V2Ni7 (C2/m)

This crystal was derived from Ta2Ni7 (C2/m; itself a constructed crystal) by replacing Ta by V.

VASP relaxed the cell in r2SCAN, with PBE PAW potentials (V_sv, Ni), a 500 eV cutoff, Gaussian smearing of 0.1 eV. A copy was also relaxed with PBEsol (VASP) and the machine-learned potential SevenNet-l3i5.

Computing times, on virtual CPUs of a shared Intel Xeon server
Method | k-points | One run
r2SCAN (VASP) | 8×8×5 | 3.5 min on 6 CPUs
PBEsol (VASP) | 8×8×5 | 2.3 min on 2 CPUs
LAK (VASP) | 8×8×5 | 6.8 min on 6 CPUs
SevenNet-l3i5 | n/a | under 1 s on 1 CPU
One run is the wall time to compute the 9-atom cell from scratch, at fixed geometry with those k-points, plus any analysis of its bands, orbitals and charges, which differs between methods.

To within 0.02 Å, the relaxed crystal has the higher symmetry Fmmm. A machine-learned potential finds that this structure, once disturbed, distorts and gains at least 94 meV per atom. In a test of crystals so near a higher symmetry, about one in twenty had stopped over 1 meV per atom short of its minimum. The properties listed below are for a state with no moment on Ni. Optical values are for the mean permittivity over polarisations, from direct transitions, broadened by 0.1 eV or more, and lack excitons, local fields and phonons. They have a k-mesh of their own (12×12×8), which can leave them a few per cent off. Free electrons have Gaussian fillings of 0.2 eV here, and an assumed damping of 0.1 eV. In tests on known metals, the reflectance of orange or red light was typically 5 points off, but up to 30 in coloured ones such as copper and gold. In tests on known crystals, the index and extinction at 193 nm were typically 0.1 off, and at times 0.6.

Property | Method and value
Formation energy (eV/atom) | r2SCAN gives −0.065, PBEsol gives −0.106, SevenNet-l3i5 gives −0.131
Volume per atom (Å³) | r2SCAN gives 11.08, PBEsol gives 10.98, SevenNet-l3i5 gives 11.18
Reflectance at 589 nm (%) | r2SCAN gives 67.6, PBEsol gives 68.1
Refractive index at 589 nm | r2SCAN gives 3.30, PBEsol gives 3.33
Extinction coefficient at 193 nm | r2SCAN gives 1.88, PBEsol gives 1.98

It has no band gap in r2SCAN, and the states at the Fermi level are mainly Ni d and V d.

At 0 K, SevenNet-l3i5 finds it unstable, with imaginary vibration at the zone centre (down to 72i cm⁻¹).

The crystal is monoclinic (C2/m). Its primitive cell in extended XYZ format, in Å:
9
Lattice="2.1816 -4.0119 -0.1026 2.1816 4.0119 -0.1026 -1.9162 0 5.7888" pbc="T T T"
Ni 0 0 0
Ni 1.091 2.006 -0.051
Ni 1.091 -2.006 -0.051
Ni 0.096 1.213 2.036
Ni 2.351 -1.213 3.548
Ni 2.351 1.213 3.548
Ni 0.096 -1.213 2.036
V 0.197 0 4.22
V 2.25 0 1.364